Relaxed structures: In0.6875Ga0.3125As/Cd0.0625Mg0.9375Se on Cd0.0625Mg0.9375Se(110)

Each layer is strained to the substrate's lattice, and an alloy is one quasirandom cell.

Bulk In0.6875Ga0.3125As, strained in its (110) plane (16 As, 5 Ga and 11 In atoms), relaxed in r2SCAN+rVV10:
32
Lattice="8.4075 0 0 0 11.89 0 0 0 8.4218" pbc="T T T"
As 6.316 4.453 1.048
In 4.222 6.027 1.033
In 8.391 6.02 1.03
As 2.111 10.287 0.952
In 4.223 11.804 1.035
In 8.386 11.81 1.037
As 2.092 4.484 1.055
As 6.294 10.207 1.056
As 4.2 1.429 3.158
In 2.097 2.974 3.2
In 6.309 2.964 3.202
As 8.312 7.517 3.156
In 2.106 8.92 3.191
Ga 6.308 8.912 3.195
As 0.001 1.365 3.27
As 4.301 7.463 3.261
As 2.205 4.607 5.262
As 6.209 4.575 5.276
Ga 4.227 6.04 5.279
In 8.394 6.024 5.282
As 6.396 10.32 5.265
In 4.22 11.809 5.281
Ga 8.387 11.81 5.285
As 2.006 10.4 5.358
As 8.396 1.396 7.26
In 2.095 2.984 7.329
In 6.309 2.974 7.331
As 4.204 7.543 7.263
Ga 2.099 8.925 7.329
Ga 6.309 8.919 7.337
As 4.209 1.461 7.37
As 0.002 7.597 7.366

Bulk Cd0.0625Mg0.9375Se, strained in its (110) plane (1 Cd, 15 Mg and 16 Se atoms), relaxed in r2SCAN+rVV10:
32
Lattice="8.4075 0 0 0 11.89 0 0 0 8.3993" pbc="T T T"
Mg -0.001 5.943 1.039
Mg 4.203 5.944 1.04
Mg 4.203 11.888 1.039
Cd -0.001 0.006 1.053
Se 2.103 4.463 1.06
Se 6.304 4.463 1.059
Se 2.151 10.357 1.052
Se 6.254 10.357 1.052
Se 4.208 1.484 3.142
Se 4.203 7.425 3.148
Se 8.406 7.43 3.145
Se 0.005 1.542 3.206
Mg 2.124 2.986 3.165
Mg 6.295 2.985 3.163
Mg 2.102 8.909 3.166
Mg 6.303 8.909 3.166
Mg -0.001 5.937 5.237
Mg 4.203 5.942 5.239
Mg 0 11.88 5.24
Mg 4.203 11.888 5.239
Se 2.107 4.468 5.261
Se 6.3 4.467 5.26
Se 2.102 10.407 5.252
Se 6.305 10.407 5.252
Se 4.202 1.486 7.344
Se 8.406 1.531 7.293
Se -0.001 7.427 7.339
Se 4.203 7.424 7.339
Mg 2.102 8.905 7.337
Mg 6.305 8.905 7.337
Mg 2.11 2.982 7.361
Mg 6.295 2.982 7.36

A superlattice of the two layers (32 As, 2 Cd, 10 Ga, 22 In, 30 Mg and 32 Se atoms), relaxed in r2SCAN:
128
Lattice="8.4075 0 0 0 11.89 0 0 0 33.6422" pbc="T T T"
As 6.306 4.41 0.943
As 2.097 4.465 0.971
As 2.1 10.371 0.959
In 8.38 5.953 1.098
As 6.299 10.284 1.131
In 4.218 11.843 1.123
In 4.227 5.948 1.196
In 8.389 11.841 1.232
As 8.311 7.601 3.121
As 4.198 1.553 3.172
In 2.096 3.101 3.202
In 6.307 3.089 3.198
In 2.104 9.027 3.196
Ga 6.309 9.019 3.24
As 4.3 7.56 3.287
As 0 1.505 3.351
In 4.218 0.006 5.283
Ga 8.388 0.011 5.326
As 2.208 4.706 5.284
As 6.207 4.678 5.293
Ga 4.225 6.144 5.308
In 8.397 6.124 5.275
As 6.398 10.403 5.313
As 2.003 10.479 5.384
As 8.397 1.491 7.291
In 2.098 3.073 7.347
In 6.308 3.066 7.348
As 4.205 7.635 7.294
As 4.21 1.544 7.384
As 0.003 7.679 7.383
Ga 2.098 9.015 7.364
Ga 6.312 9.005 7.375
As 2.112 10.376 9.409
In 4.224 0.007 9.487
In 8.389 0.01 9.478
As 6.317 4.535 9.499
As 2.094 4.568 9.501
In 4.223 6.108 9.475
In 8.392 6.104 9.479
As 6.297 10.3 9.503
As 4.201 1.511 11.627
In 2.099 3.063 11.649
As 8.313 7.594 11.618
In 2.106 9.008 11.649
Ga 6.311 8.998 11.627
As 0.004 1.454 11.7
In 6.309 3.053 11.663
As 4.303 7.551 11.692
Ga 8.388 0.019 13.713
As 2.21 4.715 13.702
As 6.204 4.676 13.737
Ga 4.228 6.157 13.722
As 6.395 10.414 13.685
In 4.223 0.032 13.783
In 8.393 6.132 13.777
As 2.008 10.495 13.82
As 8.4 1.493 15.675
In 2.131 3.001 15.675
In 6.272 2.996 15.723
As 4.204 7.561 15.743
Ga 2.093 8.912 15.699
Ga 6.315 8.904 15.652
As 0 7.607 15.927
As 4.202 1.474 15.952
Mg 4.2 5.98 17.837
Se 2.146 10.231 17.842
Se 6.263 10.238 17.796
Cd 0.005 11.845 17.771
Se 2.098 4.465 17.936
Mg 0.001 5.966 17.931
Mg 4.202 11.772 17.946
Se 6.306 4.477 17.96
Se 0.001 1.433 20.001
Se 4.205 1.401 20.017
Mg 2.111 2.89 19.988
Mg 6.3 2.889 19.997
Se 4.206 7.358 20.003
Mg 2.103 8.815 19.99
Mg 6.305 8.825 19.961
Se 8.406 7.372 20.063
Se 6.304 10.33 22.05
Se 2.108 4.387 22.074
Se 6.301 4.386 22.08
Mg 0 5.853 22.112
Mg 4.205 5.863 22.079
Se 2.104 10.335 22.061
Mg -0.001 11.806 22.061
Mg 4.205 11.812 22.101
Se 0 1.455 24.114
Mg 2.106 8.829 24.144
Mg 6.303 8.833 24.145
Se 4.204 1.417 24.183
Mg 2.113 2.907 24.169
Mg 6.295 2.905 24.169
Se 4.205 7.35 24.167
Se 0 7.362 24.183
Se 2.103 4.39 26.263
Se 6.305 4.391 26.258
Mg 0 5.869 26.265
Mg 4.205 5.874 26.269
Se 2.159 10.28 26.251
Se 6.249 10.275 26.265
Cd -0.001 11.814 26.276
Mg 4.205 11.817 26.265
Mg 6.294 2.901 28.343
Mg 2.106 8.816 28.349
Se 4.205 1.411 28.352
Se -0.001 1.453 28.444
Mg 2.114 2.901 28.353
Se 4.204 7.337 28.383
Se 8.406 7.353 28.356
Mg 6.301 8.822 28.379
Se 2.103 4.373 30.445
Se 6.302 4.381 30.425
Mg 0 5.837 30.423
Se 2.102 10.327 30.413
Mg 4.203 11.791 30.427
Mg 4.202 5.844 30.47
Se 6.303 10.323 30.464
Mg -0.001 11.789 30.488
Se 4.206 1.417 32.5
Mg 6.306 2.896 32.512
Se 4.207 7.38 32.543
Se 8.401 7.391 32.467
Mg 2.101 8.859 32.516
Se 8.401 1.4 32.587
Mg 2.097 2.906 32.555
Mg 6.303 8.871 32.59
